Relaxed structures: Fm-3m YH2(111) on Fm-3m La(111)

1 cell of YH2(111) on 1 of La(111), with [01-1] along [10-1]; the film is strained by +1.2% and +1.2% in the plane and −0.2% along its normal. The learned potential PET-MAD placed the film on the substrate, for up to three pairs of terminations. DFT then relaxed up to 6 Å on each side of the interface, with the rest of the substrate held and the rest of the film rigid, and the same atoms of each slab alone.

The interface (8 H, 4 La and 4 Y atoms), relaxed in r2SCAN+rVV10:
16
Lattice="3.7156 0 0 -1.8578 3.2178 0 0 0 34.56" pbc="T T F"
La 1.861 3.208 6.527
La 1.864 1.062 9.322
La -1.461 2.807 12.444
La 0.329 1.762 15.491
H 0.3 1.739 17.947
Y -1.562 2.813 18.634
H 2.152 0.665 19.382
H -1.557 2.8 20.865
Y 2.156 0.653 21.622
H 0.297 1.726 22.349
H 2.154 0.647 23.86
Y 0.3 1.72 24.593
H -1.561 2.792 25.35
H 0.296 1.716 26.889
Y -1.559 2.792 27.539
H 2.151 0.652 28.449

The strained slab of Fm-3m YH2(111) alone (8 H and 4 Y atoms), relaxed in r2SCAN+rVV10:
12
Lattice="3.7156 0 0 -1.8578 3.2178 0 0 0 24" pbc="T T F"
H -0.616 1.514 6.696
Y 1.245 2.587 7.627
H 1.243 0.442 8.22
H 1.239 2.589 9.786
Y 1.238 0.445 10.505
H -0.616 1.516 11.267
H 1.232 0.448 12.756
Y -0.622 1.521 13.489
H 1.232 2.592 14.246
H -0.626 1.517 15.785
Y 1.235 2.593 16.435
H 1.229 0.453 17.345
